Relaxed structures from a DFT study of GaMe3 adsorbed on bare Ge(100), with buckled dimers (p(2×2))

They can include metastable forms and reference structures, such as a clean host or a free molecule. Learned potentials proposed many of the starting structures, and made any amorphous part.

A slab (C3GaGe56H25), relaxed in r2SCAN+rVV10 with the first 32 atoms held:
85
Lattice="11.3135 0 0 0 11.3135 0 0 0 31" pbc="T T F"
H 3.683 0.842 5.007
H 9.322 0.855 5
H 4.815 1.974 5.007
H 10.459 1.992 5
H 0.855 3.665 5
H 6.498 3.683 5.007
H 1.992 4.802 5
H 7.63 4.815 5.007
H 3.665 6.511 5
H 9.34 6.498 5.007
H 4.802 7.649 5
H 10.472 7.63 5.007
H 0.842 9.34 5.007
H 6.511 9.322 5
H 1.974 10.472 5.007
H 7.649 10.459 5
Ge 2.828 0 5.938
Ge 8.485 0 5.938
Ge 0 2.828 5.938
Ge 5.657 2.828 5.938
Ge 2.828 5.657 5.938
Ge 8.485 5.657 5.938
Ge 0 8.485 5.938
Ge 5.657 8.485 5.938
Ge 1.414 1.414 7.353
Ge 7.071 1.414 7.353
Ge 4.243 4.243 7.353
Ge 9.899 4.243 7.353
Ge 1.414 7.071 7.353
Ge 7.071 7.071 7.353
Ge 4.243 9.899 7.353
Ge 9.899 9.899 7.353
Ge 11.307 0.013 8.759
Ge 8.525 2.785 8.759
Ge 2.78 2.877 8.756
Ge 0.001 5.656 8.768
Ge 5.644 5.664 8.76
Ge 2.872 8.445 8.759
Ge 8.446 8.524 8.761
Ge 5.676 11.294 8.756
Ge 4.227 1.43 10.054
Ge 7.104 4.237 10.082
Ge 9.871 7.1 10.103
Ge 1.42 9.867 10.081
Ge 9.917 1.391 10.259
Ge 1.392 4.265 10.263
Ge 4.266 7.053 10.26
Ge 7.057 9.913 10.266
Ge 2.838 0.001 11.432
Ge 5.656 2.819 11.433
Ge 8.499 5.632 11.485
Ge 0.025 8.471 11.485
Ge 11.272 2.86 11.714
Ge 2.797 5.698 11.714
Ge 5.686 8.457 11.727
Ge 8.513 11.284 11.727
Ge 1.479 1.378 12.981
Ge 7.141 1.585 13.028
Ge 4.279 4.178 12.982
Ge 4.072 9.829 13.028
Ge 9.785 4.302 13.067
Ge 7.278 7.115 13.094
Ge 1.355 7.186 13.067
Ge 9.856 9.692 13.094
Ge 5.077 0.579 13.832
Ge 6.422 4.971 13.847
Ge 0.686 10.549 13.846
Ge 3.332 2.325 14.297
Ge 10.786 6.185 14.294
Ge 8.091 3.267 14.637
Ge 2.39 8.88 14.637
Ge 8.975 7.996 14.75
H 0.982 4.686 15.643
C 0.237 5.422 15.964
Ga 2.69 2.948 16.58
H 10.785 4.921 16.556
H 0.729 6.19 16.561
H 0.364 1.945 16.67
H 3.723 5.262 16.69
C 1.226 1.902 17.339
H 1.524 0.854 17.42
C 3.723 4.405 17.368
H 4.761 4.091 17.498
H 0.929 2.265 18.322
H 3.323 4.716 18.332

A slab (C3GaGe56H25), relaxed in r2SCAN+rVV10 with the first 32 atoms held:
85
Lattice="11.3135 0 0 0 11.3135 0 0 0 31" pbc="T T F"
H 3.683 0.842 5.007
H 9.322 0.855 5
H 4.815 1.974 5.007
H 10.459 1.992 5
H 0.855 3.665 5
H 6.498 3.683 5.007
H 1.992 4.802 5
H 7.63 4.815 5.007
H 3.665 6.511 5
H 9.34 6.498 5.007
H 4.802 7.649 5
H 10.472 7.63 5.007
H 0.842 9.34 5.007
H 6.511 9.322 5
H 1.974 10.472 5.007
H 7.649 10.459 5
Ge 2.828 0 5.938
Ge 8.485 0 5.938
Ge 0 2.828 5.938
Ge 5.657 2.828 5.938
Ge 2.828 5.657 5.938
Ge 8.485 5.657 5.938
Ge 0 8.485 5.938
Ge 5.657 8.485 5.938
Ge 1.414 1.414 7.353
Ge 7.071 1.414 7.353
Ge 4.243 4.243 7.353
Ge 9.899 4.243 7.353
Ge 1.414 7.071 7.353
Ge 7.071 7.071 7.353
Ge 4.243 9.899 7.353
Ge 9.899 9.899 7.353
Ge 11.312 0.001 8.768
Ge 8.533 2.78 8.756
Ge 2.788 2.872 8.759
Ge 0.007 5.644 8.759
Ge 5.637 5.676 8.756
Ge 2.868 8.446 8.761
Ge 8.441 8.525 8.76
Ge 5.67 11.307 8.76
Ge 4.21 1.42 10.082
Ge 7.087 4.226 10.054
Ge 9.893 7.104 10.081
Ge 1.443 9.871 10.103
Ge 9.921 1.392 10.263
Ge 1.397 4.265 10.259
Ge 4.256 7.057 10.266
Ge 7.048 9.917 10.26
Ge 5.658 2.838 11.433
Ge 8.475 5.656 11.432
Ge 2.814 0.025 11.485
Ge 11.289 8.499 11.484
Ge 0.041 2.797 11.714
Ge 2.8 5.686 11.727
Ge 5.627 8.513 11.727
Ge 8.517 11.272 11.714
Ge 7.035 1.479 12.982
Ge 4.172 4.072 13.028
Ge 9.834 4.279 12.981
Ge 7.242 7.142 13.028
Ge 1.528 1.355 13.068
Ge 1.458 7.278 13.094
Ge 9.959 9.784 13.067
Ge 4.035 9.856 13.094
Ge 4.891 0.686 13.847
Ge 6.236 5.077 13.831
Ge 10.628 6.422 13.847
Ge 7.982 3.333 14.298
Ge 0.527 10.785 14.295
Ge 3.222 2.39 14.637
Ge 8.924 8.09 14.637
Ge 2.338 8.975 14.75
H 10.322 0.963 15.646
C 11.075 0.232 15.966
H 0.524 0.739 16.556
Ga 8.619 2.712 16.582
H 10.59 10.775 16.565
H 7.585 0.402 16.716
H 10.952 3.703 16.655
C 10.098 3.741 17.335
C 7.567 1.272 17.376
H 9.805 4.789 17.434
H 6.525 1.587 17.474
H 10.406 3.364 18.31
H 7.944 0.98 18.357

A slab (C3GaGe56H25), relaxed in r2SCAN+rVV10 with the first 32 atoms held:
85
Lattice="11.3135 0 0 0 11.3135 0 0 0 31" pbc="T T F"
H 3.683 0.842 5.007
H 9.322 0.855 5
H 4.815 1.974 5.007
H 10.459 1.992 5
H 0.855 3.665 5
H 6.498 3.683 5.007
H 1.992 4.802 5
H 7.63 4.815 5.007
H 3.665 6.511 5
H 9.34 6.498 5.007
H 4.802 7.649 5
H 10.472 7.63 5.007
H 0.842 9.34 5.007
H 6.511 9.322 5
H 1.974 10.472 5.007
H 7.649 10.459 5
Ge 2.828 0 5.938
Ge 8.485 0 5.938
Ge 0 2.828 5.938
Ge 5.657 2.828 5.938
Ge 2.828 5.657 5.938
Ge 8.485 5.657 5.938
Ge 0 8.485 5.938
Ge 5.657 8.485 5.938
Ge 1.414 1.414 7.353
Ge 7.071 1.414 7.353
Ge 4.243 4.243 7.353
Ge 9.899 4.243 7.353
Ge 1.414 7.071 7.353
Ge 7.071 7.071 7.353
Ge 4.243 9.899 7.353
Ge 9.899 9.899 7.353
Ge 11.294 0.02 8.755
Ge 8.524 2.789 8.761
Ge 2.785 2.868 8.76
Ge 0.013 5.65 8.759
Ge 5.656 5.658 8.768
Ge 2.877 8.437 8.756
Ge 8.444 8.529 8.759
Ge 5.663 11.301 8.76
Ge 4.236 1.446 10.083
Ge 7.099 4.214 10.103
Ge 9.865 7.076 10.079
Ge 1.43 9.884 10.054
Ge 9.912 1.401 10.266
Ge 1.391 4.26 10.259
Ge 4.265 7.049 10.263
Ge 7.052 9.923 10.26
Ge 11.312 8.496 11.429
Ge 2.818 11.31 11.436
Ge 5.631 2.843 11.485
Ge 8.472 5.681 11.484
Ge 8.457 0.03 11.727
Ge 11.284 2.857 11.727
Ge 2.859 5.616 11.712
Ge 5.698 8.454 11.716
Ge 1.585 1.485 13.029
Ge 1.378 7.139 12.974
Ge 9.829 9.729 13.027
Ge 4.181 9.936 12.988
Ge 7.115 1.623 13.094
Ge 4.301 4.13 13.066
Ge 9.693 4.2 13.094
Ge 7.188 7.012 13.066
Ge 4.971 0.769 13.848
Ge 10.552 6.344 13.844
Ge 0.579 10.734 13.832
Ge 6.184 5.131 14.293
Ge 2.324 8.988 14.297
Ge 3.266 2.437 14.636
Ge 8.882 8.046 14.637
Ge 7.995 3.32 14.75
H 4.704 6.664 15.636
C 5.419 5.899 15.961
H 4.894 5.14 16.541
H 1.924 5.921 16.509
H 6.189 6.37 16.571
Ga 2.873 8.27 16.576
H 5.144 9.371 16.851
C 1.814 6.755 17.206
H 0.755 7.027 17.226
C 4.267 9.281 17.495
H 3.91 10.292 17.705
H 2.115 6.425 18.201
H 4.562 8.808 18.432

A slab (C3GaGe56H25), relaxed in r2SCAN+rVV10 with the first 32 atoms held:
85
Lattice="11.3135 0 0 0 11.3135 0 0 0 31" pbc="T T F"
H 3.683 0.842 5.007
H 9.322 0.855 5
H 4.815 1.974 5.007
H 10.459 1.992 5
H 0.855 3.665 5
H 6.498 3.683 5.007
H 1.992 4.802 5
H 7.63 4.815 5.007
H 3.665 6.511 5
H 9.34 6.498 5.007
H 4.802 7.649 5
H 10.472 7.63 5.007
H 0.842 9.34 5.007
H 6.511 9.322 5
H 1.974 10.472 5.007
H 7.649 10.459 5
Ge 2.828 0 5.938
Ge 8.485 0 5.938
Ge 0 2.828 5.938
Ge 5.657 2.828 5.938
Ge 2.828 5.657 5.938
Ge 8.485 5.657 5.938
Ge 0 8.485 5.938
Ge 5.657 8.485 5.938
Ge 1.414 1.414 7.353
Ge 7.071 1.414 7.353
Ge 4.243 4.243 7.353
Ge 9.899 4.243 7.353
Ge 1.414 7.071 7.353
Ge 7.071 7.071 7.353
Ge 4.243 9.899 7.353
Ge 9.899 9.899 7.353
Ge 11.294 0.014 8.757
Ge 8.528 2.788 8.765
Ge 2.788 2.867 8.754
Ge 0.013 5.647 8.758
Ge 5.657 5.663 8.763
Ge 2.871 8.442 8.76
Ge 8.44 8.532 8.757
Ge 5.66 11.306 8.765
Ge 4.228 1.455 10.09
Ge 7.091 4.217 10.097
Ge 9.879 7.094 10.072
Ge 1.441 9.9 10.067
Ge 9.911 1.388 10.271
Ge 1.395 4.252 10.251
Ge 4.268 7.048 10.258
Ge 7.053 9.92 10.261
Ge 0.011 8.495 11.437
Ge 5.69 2.809 11.487
Ge 8.5 5.664 11.472
Ge 2.839 11.304 11.452
Ge 8.453 0.018 11.737
Ge 0.012 2.816 11.718
Ge 2.87 5.604 11.701
Ge 5.665 8.477 11.716
Ge 1.386 7.113 12.977
Ge 9.842 9.728 13.028
Ge 4.196 9.996 12.991
Ge 1.621 1.478 13.057
Ge 7.008 1.518 13.082
Ge 4.22 4.042 13.08
Ge 9.732 4.164 13.064
Ge 7.218 7.081 13.061
Ge 6.356 4.929 13.838
Ge 0.599 10.726 13.809
Ge 10.568 6.303 13.859
Ge 5.1 0.551 14.309
Ge 2.325 8.989 14.262
Ge 8.022 3.222 14.646
Ge 3.297 2.359 14.722
Ge 8.917 8.042 14.668
H 5.427 7.484 15.935
H 6.348 10.299 15.928
H 4.175 6.246 16.041
C 5.7 11.166 16.065
C 4.563 7.15 16.517
Ga 3.207 8.564 16.489
H 6.252 0.627 16.598
H 4.835 10.89 16.674
H 4.893 6.913 17.529
H 2.405 10.663 17.709
C 2.591 9.63 18.006
H 1.643 9.215 18.361
H 3.304 9.612 18.831

A slab (C3GaGe56H25), relaxed in r2SCAN+rVV10 with the first 32 atoms held:
85
Lattice="11.3135 0 0 0 11.3135 0 0 0 31" pbc="T T F"
H 3.683 0.842 5.007
H 9.322 0.855 5
H 4.815 1.974 5.007
H 10.459 1.992 5
H 0.855 3.665 5
H 6.498 3.683 5.007
H 1.992 4.802 5
H 7.63 4.815 5.007
H 3.665 6.511 5
H 9.34 6.498 5.007
H 4.802 7.649 5
H 10.472 7.63 5.007
H 0.842 9.34 5.007
H 6.511 9.322 5
H 1.974 10.472 5.007
H 7.649 10.459 5
Ge 2.828 0 5.938
Ge 8.485 0 5.938
Ge 0 2.828 5.938
Ge 5.657 2.828 5.938
Ge 2.828 5.657 5.938
Ge 8.485 5.657 5.938
Ge 0 8.485 5.938
Ge 5.657 8.485 5.938
Ge 1.414 1.414 7.353
Ge 7.071 1.414 7.353
Ge 4.243 4.243 7.353
Ge 9.899 4.243 7.353
Ge 1.414 7.071 7.353
Ge 7.071 7.071 7.353
Ge 4.243 9.899 7.353
Ge 9.899 9.899 7.353
Ge 11.304 0.013 8.758
Ge 8.524 2.789 8.761
Ge 2.782 2.875 8.761
Ge 0.013 5.643 8.762
Ge 5.645 5.667 8.758
Ge 2.871 8.443 8.76
Ge 8.449 8.521 8.758
Ge 5.662 11.307 8.762
Ge 4.218 1.442 10.085
Ge 7.093 4.234 10.079
Ge 9.883 7.086 10.082
Ge 1.433 9.884 10.075
Ge 9.927 1.403 10.26
Ge 1.395 4.259 10.274
Ge 4.256 7.042 10.262
Ge 7.054 9.913 10.25
Ge 0.054 8.444 11.444
Ge 5.667 2.832 11.463
Ge 8.514 5.625 11.457
Ge 2.828 11.31 11.468
Ge 8.484 0 11.699
Ge 11.301 2.836 11.739
Ge 2.824 5.663 11.738
Ge 5.652 8.488 11.706
Ge 7.103 1.562 13.045
Ge 7.169 7.023 13.01
Ge 9.929 9.762 12.983
Ge 1.565 1.442 13.066
Ge 4.201 4.071 13.066
Ge 9.765 4.267 13.06
Ge 1.401 7.204 13.06
Ge 4.089 9.864 13.053
Ge 0.74 10.598 13.849
Ge 4.969 0.684 13.851
Ge 6.355 4.885 13.861
Ge 10.861 6.118 14.258
Ge 9.051 7.858 14.357
Ge 8.088 3.241 14.649
Ge 3.268 2.373 14.682
Ge 2.405 8.886 14.654
H 6.291 10.026 15.549
H 7.176 0.178 16.066
H 0.806 4.885 16.091
C 0.026 5.647 16.11
Ga 8.745 9.49 16.105
C 7.024 10.424 16.253
H 10.466 5.255 16.631
H 0.4 6.529 16.631
H 11.217 9.506 16.877
C 10.29 9.972 17.212
H 10.42 11.056 17.231
H 6.632 10.316 17.267
H 10.095 9.647 18.238

A slab (C3GaGe56H25), relaxed in r2SCAN+rVV10 with the first 32 atoms held:
85
Lattice="11.3135 0 0 0 11.3135 0 0 0 31" pbc="T T F"
H 3.683 0.842 5.007
H 9.322 0.855 5
H 4.815 1.974 5.007
H 10.459 1.992 5
H 0.855 3.665 5
H 6.498 3.683 5.007
H 1.992 4.802 5
H 7.63 4.815 5.007
H 3.665 6.511 5
H 9.34 6.498 5.007
H 4.802 7.649 5
H 10.472 7.63 5.007
H 0.842 9.34 5.007
H 6.511 9.322 5
H 1.974 10.472 5.007
H 7.649 10.459 5
Ge 2.828 0 5.938
Ge 8.485 0 5.938
Ge 0 2.828 5.938
Ge 5.657 2.828 5.938
Ge 2.828 5.657 5.938
Ge 8.485 5.657 5.938
Ge 0 8.485 5.938
Ge 5.657 8.485 5.938
Ge 1.414 1.414 7.353
Ge 7.071 1.414 7.353
Ge 4.243 4.243 7.353
Ge 9.899 4.243 7.353
Ge 1.414 7.071 7.353
Ge 7.071 7.071 7.353
Ge 4.243 9.899 7.353
Ge 9.899 9.899 7.353
Ge 11.307 0.013 8.759
Ge 8.525 2.785 8.76
Ge 2.78 2.877 8.755
Ge 0.001 5.656 8.768
Ge 5.644 5.664 8.76
Ge 2.872 8.445 8.759
Ge 8.446 8.524 8.761
Ge 5.676 11.294 8.756
Ge 4.227 1.431 10.054
Ge 7.104 4.237 10.081
Ge 9.871 7.1 10.103
Ge 1.421 9.867 10.081
Ge 9.917 1.391 10.259
Ge 1.392 4.265 10.263
Ge 4.266 7.053 10.26
Ge 7.057 9.913 10.266
Ge 2.839 0.001 11.432
Ge 5.656 2.819 11.433
Ge 8.5 5.632 11.484
Ge 0.025 8.472 11.485
Ge 11.272 2.86 11.714
Ge 2.796 5.698 11.714
Ge 5.686 8.457 11.727
Ge 8.513 11.284 11.727
Ge 1.479 1.378 12.98
Ge 7.141 1.585 13.028
Ge 4.278 4.178 12.982
Ge 4.071 9.828 13.028
Ge 9.785 4.302 13.067
Ge 7.278 7.113 13.093
Ge 1.354 7.186 13.067
Ge 9.856 9.692 13.094
Ge 5.077 0.579 13.832
Ge 6.422 4.97 13.847
Ge 0.685 10.548 13.846
Ge 3.331 2.325 14.298
Ge 10.786 6.184 14.295
Ge 8.091 3.267 14.636
Ge 2.389 8.88 14.637
Ge 8.975 7.995 14.749
H 0.983 4.686 15.643
C 0.236 5.421 15.965
Ga 2.692 2.954 16.58
H 10.785 4.918 16.556
H 0.727 6.189 16.563
H 0.378 1.916 16.653
H 3.723 5.268 16.692
C 1.225 1.915 17.343
C 3.729 4.409 17.366
H 1.538 0.877 17.475
H 4.769 4.096 17.489
H 0.898 2.313 18.304
H 3.334 4.717 18.334

A slab (C3GaGe56H25), relaxed in r2SCAN+rVV10 with the first 32 atoms held:
85
Lattice="11.3135 0 0 0 11.3135 0 0 0 31" pbc="T T F"
H 3.683 0.842 5.007
H 9.322 0.855 5
H 4.815 1.974 5.007
H 10.459 1.992 5
H 0.855 3.665 5
H 6.498 3.683 5.007
H 1.992 4.802 5
H 7.63 4.815 5.007
H 3.665 6.511 5
H 9.34 6.498 5.007
H 4.802 7.649 5
H 10.472 7.63 5.007
H 0.842 9.34 5.007
H 6.511 9.322 5
H 1.974 10.472 5.007
H 7.649 10.459 5
Ge 2.828 0 5.938
Ge 8.485 0 5.938
Ge 0 2.828 5.938
Ge 5.657 2.828 5.938
Ge 2.828 5.657 5.938
Ge 8.485 5.657 5.938
Ge 0 8.485 5.938
Ge 5.657 8.485 5.938
Ge 1.414 1.414 7.353
Ge 7.071 1.414 7.353
Ge 4.243 4.243 7.353
Ge 9.899 4.243 7.353
Ge 1.414 7.071 7.353
Ge 7.071 7.071 7.353
Ge 4.243 9.899 7.353
Ge 9.899 9.899 7.353
Ge 11.307 0.013 8.76
Ge 8.525 2.785 8.759
Ge 2.78 2.877 8.756
Ge 0.001 5.656 8.768
Ge 5.644 5.664 8.76
Ge 2.872 8.445 8.759
Ge 8.446 8.524 8.761
Ge 5.676 11.294 8.755
Ge 4.226 1.43 10.054
Ge 7.104 4.237 10.081
Ge 9.871 7.099 10.104
Ge 1.42 9.866 10.081
Ge 9.917 1.392 10.259
Ge 1.392 4.265 10.264
Ge 4.265 7.053 10.26
Ge 7.057 9.913 10.266
Ge 2.838 0.001 11.432
Ge 5.655 2.819 11.432
Ge 8.499 5.632 11.486
Ge 0.025 8.471 11.485
Ge 11.272 2.861 11.715
Ge 2.796 5.699 11.715
Ge 5.685 8.457 11.726
Ge 8.513 11.285 11.726
Ge 1.479 1.378 12.982
Ge 7.142 1.586 13.028
Ge 4.279 4.178 12.982
Ge 4.071 9.828 13.028
Ge 9.784 4.303 13.07
Ge 7.276 7.115 13.093
Ge 1.353 7.186 13.07
Ge 9.855 9.694 13.093
Ge 5.078 0.579 13.829
Ge 6.421 4.972 13.847
Ge 0.685 10.549 13.847
Ge 3.333 2.324 14.297
Ge 10.782 6.189 14.297
Ge 8.089 3.267 14.638
Ge 2.389 8.881 14.637
Ge 8.972 7.999 14.747
H 0.962 4.694 15.678
C 0.217 5.44 15.979
Ga 2.714 2.946 16.585
H 10.757 4.952 16.573
H 0.707 6.214 16.571
H 0.396 1.927 16.692
H 3.725 5.268 16.687
C 1.257 1.907 17.364
C 3.754 4.406 17.358
H 1.564 0.864 17.473
H 4.799 4.103 17.456
H 0.953 2.292 18.338
H 3.377 4.706 18.335

A slab (C3GaGe56H25), relaxed in r2SCAN+rVV10 with the first 32 atoms held:
85
Lattice="11.3135 0 0 0 11.3135 0 0 0 31" pbc="T T F"
H 3.683 0.842 5.007
H 9.322 0.855 5
H 4.815 1.974 5.007
H 10.459 1.992 5
H 0.855 3.665 5
H 6.498 3.683 5.007
H 1.992 4.802 5
H 7.63 4.815 5.007
H 3.665 6.511 5
H 9.34 6.498 5.007
H 4.802 7.649 5
H 10.472 7.63 5.007
H 0.842 9.34 5.007
H 6.511 9.322 5
H 1.974 10.472 5.007
H 7.649 10.459 5
Ge 2.828 0 5.938
Ge 8.485 0 5.938
Ge 0 2.828 5.938
Ge 5.657 2.828 5.938
Ge 2.828 5.657 5.938
Ge 8.485 5.657 5.938
Ge 0 8.485 5.938
Ge 5.657 8.485 5.938
Ge 1.414 1.414 7.353
Ge 7.071 1.414 7.353
Ge 4.243 4.243 7.353
Ge 9.899 4.243 7.353
Ge 1.414 7.071 7.353
Ge 7.071 7.071 7.353
Ge 4.243 9.899 7.353
Ge 9.899 9.899 7.353
Ge 11.302 0.02 8.758
Ge 8.522 2.796 8.757
Ge 2.783 2.874 8.765
Ge 0.015 5.641 8.767
Ge 5.637 5.669 8.758
Ge 2.861 8.449 8.757
Ge 8.457 8.513 8.76
Ge 5.667 11.303 8.761
Ge 4.223 1.434 10.084
Ge 7.085 4.234 10.078
Ge 9.889 7.083 10.1
Ge 1.425 9.887 10.079
Ge 7.063 9.907 10.248
Ge 9.932 1.422 10.257
Ge 1.399 4.258 10.283
Ge 4.234 7.038 10.257
Ge 5.672 2.818 11.462
Ge 8.533 5.595 11.477
Ge 0.063 8.438 11.476
Ge 2.839 11.301 11.466
Ge 8.483 0.018 11.682
Ge 5.638 8.487 11.682
Ge 11.288 2.857 11.757
Ge 2.8 5.683 11.756
Ge 1.555 1.433 13.034
Ge 4.223 4.099 13.028
Ge 7.096 7.01 13.037
Ge 9.958 9.871 13.036
Ge 7.138 1.572 13.06
Ge 9.813 4.316 13.136
Ge 1.341 7.156 13.135
Ge 4.085 9.831 13.062
Ge 5.028 0.628 13.815
Ge 9.31 7.658 13.828
Ge 6.38 4.84 13.874
Ge 0.814 10.586 13.874
Ge 3.335 2.324 14.525
Ge 10.957 6.013 14.63
Ge 8.133 3.229 14.692
Ge 2.427 8.834 14.693
H 2.631 5.518 15.418
H 0.176 3.074 15.453
C 2.94 5.193 16.416
C 0.506 2.787 16.456
H 4.026 5.308 16.491
H 0.376 1.705 16.56
Ga 2.389 3.321 16.811
H 2.482 5.88 17.134
H 11.147 3.274 17.168
H 4.462 2.53 18.14
H 3.217 1.271 18.155
C 3.388 2.347 18.207
H 3.057 2.686 19.194

A slab (C3GaGe56H25), relaxed in r2SCAN+rVV10 with the first 32 atoms held:
85
Lattice="11.3135 0 0 0 11.3135 0 0 0 31" pbc="T T F"
H 3.683 0.842 5.007
H 9.322 0.855 5
H 4.815 1.974 5.007
H 10.459 1.992 5
H 0.855 3.665 5
H 6.498 3.683 5.007
H 1.992 4.802 5
H 7.63 4.815 5.007
H 3.665 6.511 5
H 9.34 6.498 5.007
H 4.802 7.649 5
H 10.472 7.63 5.007
H 0.842 9.34 5.007
H 6.511 9.322 5
H 1.974 10.472 5.007
H 7.649 10.459 5
Ge 2.828 0 5.938
Ge 8.485 0 5.938
Ge 0 2.828 5.938
Ge 5.657 2.828 5.938
Ge 2.828 5.657 5.938
Ge 8.485 5.657 5.938
Ge 0 8.485 5.938
Ge 5.657 8.485 5.938
Ge 1.414 1.414 7.353
Ge 7.071 1.414 7.353
Ge 4.243 4.243 7.353
Ge 9.899 4.243 7.353
Ge 1.414 7.071 7.353
Ge 7.071 7.071 7.353
Ge 4.243 9.899 7.353
Ge 9.899 9.899 7.353
Ge 11.308 0.006 8.762
Ge 8.521 2.793 8.758
Ge 2.785 2.871 8.76
Ge 0.012 5.647 8.757
Ge 5.643 5.671 8.762
Ge 2.875 8.439 8.761
Ge 8.445 8.526 8.761
Ge 5.665 11.301 8.758
Ge 4.222 1.429 10.077
Ge 7.086 4.226 10.084
Ge 9.877 7.079 10.078
Ge 1.437 9.872 10.086
Ge 9.916 1.401 10.251
Ge 1.401 4.273 10.262
Ge 4.262 7.055 10.275
Ge 7.043 9.912 10.261
Ge 5.601 2.869 11.447
Ge 2.825 0.004 11.471
Ge 8.454 5.689 11.456
Ge 11.301 8.482 11.463
Ge 8.486 0.002 11.701
Ge 0.006 2.827 11.705
Ge 2.833 5.652 11.738
Ge 5.668 8.48 11.739
Ge 7.042 1.553 12.989
Ge 9.804 4.294 13.007
Ge 9.867 9.752 13.046
Ge 1.566 1.452 13.058
Ge 4.256 4.113 13.062
Ge 7.204 7.049 13.059
Ge 1.456 7.244 13.065
Ge 4.092 9.875 13.066
Ge 4.918 0.718 13.853
Ge 10.617 6.432 13.86
Ge 0.686 10.631 13.853
Ge 6.112 5.198 14.257
Ge 7.921 3.461 14.352
Ge 8.882 8.073 14.649
Ge 3.251 2.431 14.655
Ge 2.389 8.943 14.681
H 10.628 1.244 15.631
H 9.655 11.119 16.047
Ga 8.19 1.877 16.149
C 5.634 5.666 16.109
H 4.855 6.429 16.093
C 9.857 0.852 16.296
H 5.26 4.785 16.631
H 6.508 6.058 16.63
H 5.715 1.961 16.896
H 10.224 0.883 17.325
C 6.639 1.552 17.304
H 6.507 0.484 17.49
H 6.826 2.035 18.268

A slab (C3GaGe56H25), relaxed in r2SCAN+rVV10 with the first 32 atoms held:
85
Lattice="11.3135 0 0 0 11.3135 0 0 0 31" pbc="T T F"
H 3.683 0.842 5.007
H 9.322 0.855 5
H 4.815 1.974 5.007
H 10.459 1.992 5
H 0.855 3.665 5
H 6.498 3.683 5.007
H 1.992 4.802 5
H 7.63 4.815 5.007
H 3.665 6.511 5
H 9.34 6.498 5.007
H 4.802 7.649 5
H 10.472 7.63 5.007
H 0.842 9.34 5.007
H 6.511 9.322 5
H 1.974 10.472 5.007
H 7.649 10.459 5
Ge 2.828 0 5.938
Ge 8.485 0 5.938
Ge 0 2.828 5.938
Ge 5.657 2.828 5.938
Ge 2.828 5.657 5.938
Ge 8.485 5.657 5.938
Ge 0 8.485 5.938
Ge 5.657 8.485 5.938
Ge 1.414 1.414 7.353
Ge 7.071 1.414 7.353
Ge 4.243 4.243 7.353
Ge 9.899 4.243 7.353
Ge 1.414 7.071 7.353
Ge 7.071 7.071 7.353
Ge 4.243 9.899 7.353
Ge 9.899 9.899 7.353
Ge 11.308 0.005 8.765
Ge 8.513 2.8 8.757
Ge 2.797 2.864 8.76
Ge 0.018 5.643 8.757
Ge 5.636 5.678 8.763
Ge 2.873 8.44 8.762
Ge 8.45 8.515 8.762
Ge 5.67 11.296 8.757
Ge 4.234 1.422 10.084
Ge 7.076 4.234 10.086
Ge 9.891 7.076 10.088
Ge 1.439 9.872 10.093
Ge 9.906 1.407 10.243
Ge 1.418 4.275 10.256
Ge 4.254 7.059 10.281
Ge 7.04 9.899 10.255
Ge 2.824 0.009 11.477
Ge 5.598 2.883 11.468
Ge 8.424 5.712 11.471
Ge 11.306 8.487 11.48
Ge 0.019 2.818 11.679
Ge 5.668 8.48 11.746
Ge 8.497 11.295 11.683
Ge 2.84 5.644 11.751
Ge 7.005 1.44 13.024
Ge 9.883 4.314 13.025
Ge 1.558 1.461 13.061
Ge 4.287 4.155 13.107
Ge 7.159 7.038 13.103
Ge 1.464 7.239 13.075
Ge 9.857 9.755 13.067
Ge 4.079 9.86 13.07
Ge 7.692 3.63 13.83
Ge 0.682 10.636 13.838
Ge 4.831 0.725 13.868
Ge 10.596 6.491 13.865
Ge 6.012 5.316 14.5
Ge 3.217 2.474 14.672
Ge 8.84 8.093 14.675
Ge 2.373 8.948 14.685
H 5.622 2.496 16.542
H 3.216 4.992 16.653
H 7.279 2.928 17.009
H 3.744 6.644 17.024
C 6.221 3.098 17.231
Ga 5.772 5.038 17.152
C 3.873 5.592 17.288
H 8.164 6.004 17.444
H 6.975 7.314 17.497
C 7.169 6.282 17.798
H 6.033 2.715 18.239
H 3.533 5.466 18.321
H 7.191 6.256 18.891
